Relaxed point defects in Bi2Se3O9 (P21/c)

Each is one defect in a periodic cell, named by the atoms that it adds and removes. Nearby atoms may have rearranged, and its site needn't be the most stable one. Unless it was free, the lattice is the bulk crystal's, which may come from another functional.

Ge in place of one Bi atom (Bi15GeO72Se24, charge -1), loosely relaxed in r2SCAN:
112
Lattice="0 -9.4704 0 -13.5429 0 -0.0029 -6.3878 0 -13.6421" pbc="T T T"
O -15.695 -8.336 -13.495
O -15.691 -3.589 -13.498
Se -15.578 -5.305 -13.399
Se -15.591 -0.58 -13.397
O -7.646 -6.875 -12.769
O -7.635 -2.136 -12.775
O -9.91 -8.509 -12.433
O -9.898 -3.776 -12.437
O -16.768 -5.586 -12.203
O -16.776 -0.845 -12.189
Se -6.341 -6.084 -12.004
Se -6.342 -1.346 -11.987
Se -13.123 -7.543 -11.836
Se -13.122 -2.807 -11.836
O -13.121 -9.203 -11.461
Bi -9.563 -6.429 -11.524
O -13.115 -4.467 -11.454
Bi -9.546 -1.704 -11.524
O -5.554 -7.376 -11.199
O -5.55 -2.65 -11.199
Bi -16.789 -7.75 -11.086
Bi -16.787 -3.008 -11.09
O -14.431 -6.937 -10.922
O -14.428 -2.198 -10.922
O -11.88 -6.933 -10.812
O -11.879 -2.192 -10.817
O -7.329 -5.453 -10.713
O -7.339 -0.752 -10.695
O -9.024 -7.804 -9.809
O -9.01 -3.08 -9.815
O -17.998 -9.298 -9.661
O -17.979 -4.572 -9.691
O -15.448 -9.312 -9.541
O -15.432 -4.571 -9.545
Bi -13.092 -5.378 -9.387
Bi -13.098 -0.643 -9.396
O -10.765 -5.009 -9.32
O -10.779 -0.267 -9.314
O -16.749 -6.838 -9.021
Bi -6.721 -4.074 -8.955
O -16.769 -2.105 -9.022
Bi -6.758 -8.807 -8.902
Se -16.75 -5.18 -8.644
Se -16.762 -0.449 -8.634
Se -10.013 -8.426 -8.515
Se -9.984 -3.709 -8.514
O -13.108 -7.948 -8.272
O -13.09 -3.219 -8.277
O -6.379 -6.136 -8.122
O -6.449 -1.412 -8.04
O -8.72 -9.194 -7.723
O -8.683 -4.49 -7.744
Se -14.295 -7.679 -7.067
Se -14.276 -2.943 -7.071
O -14.192 -5.963 -6.966
O -14.156 -1.231 -6.968
O -5.753 -8.247 -6.81
O -5.614 -3.552 -6.805
Se -5.653 -6.554 -6.593
Se -5.707 -1.836 -6.531
O -11.23 -5.025 -5.932
O -11.192 -0.172 -5.83
O -13.483 -8.049 -5.597
O -13.474 -3.334 -5.602
O -6.894 -6.197 -5.492
O -6.966 -1.846 -5.412
Se -9.926 -5.79 -5.151
Se -9.903 -0.962 -5.056
Se -3.187 -9.046 -5.006
Se -3.163 -4.308 -5.042
Bi -13.165 -5.42 -4.68
O -3.134 -2.646 -4.681
Bi -13.169 -0.663 -4.661
O -3.161 -7.382 -4.63
O -9.163 -4.481 -4.348
Bi -6.85 -4.079 -4.326
O -9.227 -9.159 -4.11
O -4.461 -4.896 -4.106
Ge -7.135 -8.807 -3.962
O -1.914 -4.917 -4.017
O -4.408 -0.223 -4.04
O -1.881 -0.171 -4.017
O -10.917 -6.4 -3.844
O -10.929 -1.701 -3.849
O -12.559 -8.766 -2.957
O -12.567 -4.045 -2.975
O -7.987 -7.314 -2.814
O -8.053 -2.556 -2.846
O -5.494 -2.46 -2.756
O -5.44 -7.222 -2.683
Bi -3.162 -6.449 -2.59
O -14.299 -2.071 -2.553
Bi -3.171 -1.684 -2.637
O -14.324 -6.827 -2.524
O -6.826 -4.99 -2.178
O -6.94 -0.232 -2.166
Bi -10.34 -7.779 -2.135
Bi -10.338 -3.057 -2.136
Se -6.744 -6.634 -1.779
Se -6.817 -1.905 -1.837
Se -13.578 -8.112 -1.683
Se -13.581 -3.372 -1.713
O -3.122 -8.635 -1.464
O -3.158 -3.921 -1.478
O -9.987 -5.681 -1.232
O -10.02 -0.963 -1.219
O -12.28 -7.338 -0.9
O -12.271 -2.622 -0.92
Se -4.319 -8.893 -0.268
Se -4.329 -4.158 -0.264
O -4.224 -1.135 -0.157
O -4.254 -5.874 -0.129

Ge in place of one Bi atom (Bi15GeO72Se24, charge +1), loosely relaxed in r2SCAN:
112
Lattice="0 -9.4704 0 -13.5429 0 -0.0029 -6.3878 0 -13.6421" pbc="T T T"
O -15.692 -3.574 -13.482
O -15.786 -8.32 -13.45
Se -15.552 -5.279 -13.398
Se -15.643 -0.569 -13.346
O -7.702 -6.785 -12.911
O -9.95 -8.47 -12.451
O -7.592 -1.721 -12.504
O -9.876 -3.692 -12.443
Se -6.374 -5.993 -12.189
O -16.758 -5.565 -12.196
O -16.866 -0.875 -12.193
Se -13.166 -7.527 -11.831
Se -13.194 -2.734 -11.797
Se -6.262 -1.095 -11.682
Bi -9.586 -6.372 -11.603
O -13.185 -4.397 -11.457
Bi -9.658 -1.628 -11.473
O -13.106 -9.174 -11.395
O -5.555 -7.254 -11.415
Bi -16.829 -7.623 -11.157
Bi -16.797 -2.959 -10.982
O -5.593 -2.504 -10.985
O -14.487 -6.925 -10.929
O -11.927 -6.848 -10.856
O -7.36 -5.342 -10.874
O -11.908 -2.156 -10.789
O -14.466 -2.135 -10.826
O -7.248 -0.482 -10.298
O -9.012 -7.706 -9.905
O -8.997 -3.053 -9.8
O -15.688 -9.283 -9.56
O -18.027 -4.554 -9.643
O -4.82 -9.357 -9.48
O -15.484 -4.531 -9.497
Bi -13.1 -5.326 -9.399
O -10.814 -4.935 -9.357
Bi -13.004 -0.593 -9.339
O -10.634 -0.261 -9.325
Bi -6.814 -4.181 -9.068
O -16.808 -6.814 -9.027
O -16.887 -2.064 -8.921
Ge -6.587 -0.035 -8.654
Se -9.744 -8.443 -8.589
Se -16.793 -5.17 -8.603
Se -16.907 -0.396 -8.567
Se -10.004 -3.688 -8.508
O -13.086 -7.912 -8.298
O -13.093 -3.171 -8.268
O -6.586 -6.286 -8.215
O -8.312 -9.24 -7.962
O -6.419 -1.704 -7.956
O -8.731 -4.533 -7.768
O -5.885 -8.595 -7.159
Se -14.266 -7.661 -7.077
Se -14.288 -2.905 -7.072
O -14.162 -5.951 -6.955
O -14.155 -1.189 -6.952
Se -5.742 -6.826 -6.866
O -5.558 -3.725 -6.618
Se -5.514 -2.047 -6.452
O -11.224 -4.958 -5.905
O -11.166 -0.335 -5.942
O -13.439 -8.06 -5.62
O -13.501 -3.305 -5.595
O -6.789 -6.686 -5.546
O -6.722 -1.812 -5.285
Se -9.925 -5.748 -5.143
Se -9.893 -1.085 -5.105
Se -3.118 -9.01 -5.046
Se -3.184 -4.352 -5.001
Bi -13.161 -5.398 -4.695
O -3.217 -2.677 -4.662
Bi -13.129 -0.673 -4.709
O -3.107 -7.362 -4.627
O -9.144 -9.228 -4.311
O -9.156 -4.46 -4.313
Bi -6.837 -8.823 -4.199
Bi -6.823 -4.092 -4.164
O -4.46 -0.161 -4.202
O -4.47 -4.958 -4.054
O -1.92 -4.898 -3.962
O -1.9 -0.195 -4.019
O -10.922 -6.392 -3.853
O -10.914 -1.669 -3.82
O -12.546 -8.774 -2.966
O -12.583 -4.028 -2.963
O -7.998 -7.302 -2.871
O -8.014 -2.583 -2.837
O -5.486 -7.295 -2.745
O -5.501 -2.587 -2.71
O -14.34 -6.856 -2.563
Bi -3.108 -6.462 -2.565
Bi -3.109 -1.736 -2.611
O -14.357 -2.097 -2.515
Bi -10.373 -7.763 -2.144
O -6.808 -5.04 -2.093
Bi -10.37 -3.047 -2.102
O -6.787 -0.296 -2.138
Se -6.775 -6.709 -1.788
Se -6.792 -1.957 -1.78
Se -13.569 -8.12 -1.706
Se -13.585 -3.388 -1.687
O -3.141 -8.662 -1.484
O -3.114 -3.849 -1.459
O -9.966 -5.679 -1.221
O -9.983 -0.96 -1.213
O -12.28 -7.288 -0.954
O -12.291 -2.598 -0.914
Se -4.334 -8.904 -0.282
Se -4.318 -4.079 -0.266
O -4.255 -5.796 -0.158
O -4.214 -1.146 -0.114

Ge in place of one Bi atom (Bi15GeO72Se24, atomic moments summing to 0.8 μB), loosely relaxed in r2SCAN:
112
Lattice="0 -9.4704 0 -13.5429 0 -0.0029 -6.3878 0 -13.6421" pbc="T T T"
O -15.753 -8.331 -13.497
O -15.695 -3.598 -13.511
Se -15.59 -5.31 -13.393
Se -15.618 -0.573 -13.375
O -7.684 -6.757 -12.826
O -7.614 -1.853 -12.574
O -9.912 -8.481 -12.424
O -9.875 -3.718 -12.43
O -16.791 -5.574 -12.201
O -16.829 -0.857 -12.202
Se -6.364 -5.988 -12.072
Se -13.167 -7.522 -11.847
Se -13.177 -2.78 -11.843
Se -6.319 -1.176 -11.717
O -13.137 -9.181 -11.452
Bi -9.582 -6.393 -11.525
O -13.159 -4.439 -11.473
Bi -9.639 -1.646 -11.456
O -5.561 -7.288 -11.337
Bi -16.867 -7.707 -11.101
Bi -16.813 -2.987 -11.038
O -5.586 -2.566 -11.039
O -14.471 -6.922 -10.93
O -14.466 -2.178 -10.899
O -11.918 -6.891 -10.845
O -11.919 -2.174 -10.827
O -7.352 -5.386 -10.742
O -7.336 -0.669 -10.358
O -9.038 -7.737 -9.828
O -9.037 -3.076 -9.787
O -18.027 -4.563 -9.651
O -4.576 -9.294 -9.627
O -15.514 -9.301 -9.546
O -15.481 -4.548 -9.529
Bi -13.126 -5.364 -9.411
Bi -13.123 -0.609 -9.395
O -10.741 -0.264 -9.365
O -10.818 -4.982 -9.33
O -16.788 -6.826 -9.018
Bi -6.799 -4.121 -8.99
O -16.818 -2.08 -8.989
Ge -6.78 -9.279 -8.721
Se -9.889 -8.477 -8.558
Se -16.785 -5.175 -8.623
Se -16.832 -0.407 -8.632
Se -10.035 -3.706 -8.495
O -13.102 -7.931 -8.298
O -13.118 -3.197 -8.284
O -6.515 -6.162 -8.089
O -6.395 -1.494 -7.995
O -8.537 -9.355 -7.905
O -8.741 -4.511 -7.74
Se -14.283 -7.678 -7.081
Se -14.299 -2.927 -7.079
O -14.182 -5.966 -6.963
O -14.169 -1.213 -6.957
O -5.918 -8.396 -6.838
Se -5.702 -6.674 -6.692
O -5.658 -3.543 -6.619
Se -5.57 -1.848 -6.481
O -11.228 -4.97 -5.916
O -11.186 -0.296 -5.939
O -13.457 -8.069 -5.622
O -13.498 -3.325 -5.607
O -6.801 -6.378 -5.406
O -6.788 -1.581 -5.328
Se -9.927 -5.772 -5.165
Se -9.899 -1.058 -5.13
Se -3.141 -9.017 -5.024
Se -3.175 -4.314 -5.013
Bi -13.159 -5.406 -4.695
Bi -13.138 -0.678 -4.704
O -3.13 -7.364 -4.626
O -3.18 -2.651 -4.644
O -9.133 -9.21 -4.342
O -9.137 -4.496 -4.342
Bi -6.823 -8.821 -4.241
Bi -6.809 -4.155 -4.246
O -4.468 -4.93 -4.081
O -4.459 -0.159 -4.131
O -1.921 -4.902 -3.99
O -1.903 -0.183 -4.012
O -10.918 -6.408 -3.87
O -10.901 -1.661 -3.838
O -12.57 -8.773 -2.98
O -12.579 -4.031 -2.982
O -8.017 -2.575 -2.853
O -8.013 -7.294 -2.825
O -5.469 -7.277 -2.717
O -5.473 -2.554 -2.741
Bi -3.126 -6.453 -2.562
Bi -3.127 -1.727 -2.584
O -14.344 -6.842 -2.542
O -14.342 -2.096 -2.512
O -6.794 -5.023 -2.161
O -6.793 -0.289 -2.19
Bi -10.35 -7.77 -2.141
Bi -10.331 -3.05 -2.124
Se -6.773 -6.683 -1.79
Se -6.782 -1.951 -1.824
Se -13.572 -8.121 -1.705
Se -13.565 -3.386 -1.694
O -3.128 -8.625 -1.459
O -3.118 -3.858 -1.456
O -9.997 -5.697 -1.23
O -9.985 -0.974 -1.228
O -12.276 -7.313 -0.949
O -12.263 -2.606 -0.928
Se -4.316 -8.885 -0.254
Se -4.313 -4.102 -0.251
O -4.236 -5.817 -0.15
O -4.202 -1.127 -0.124
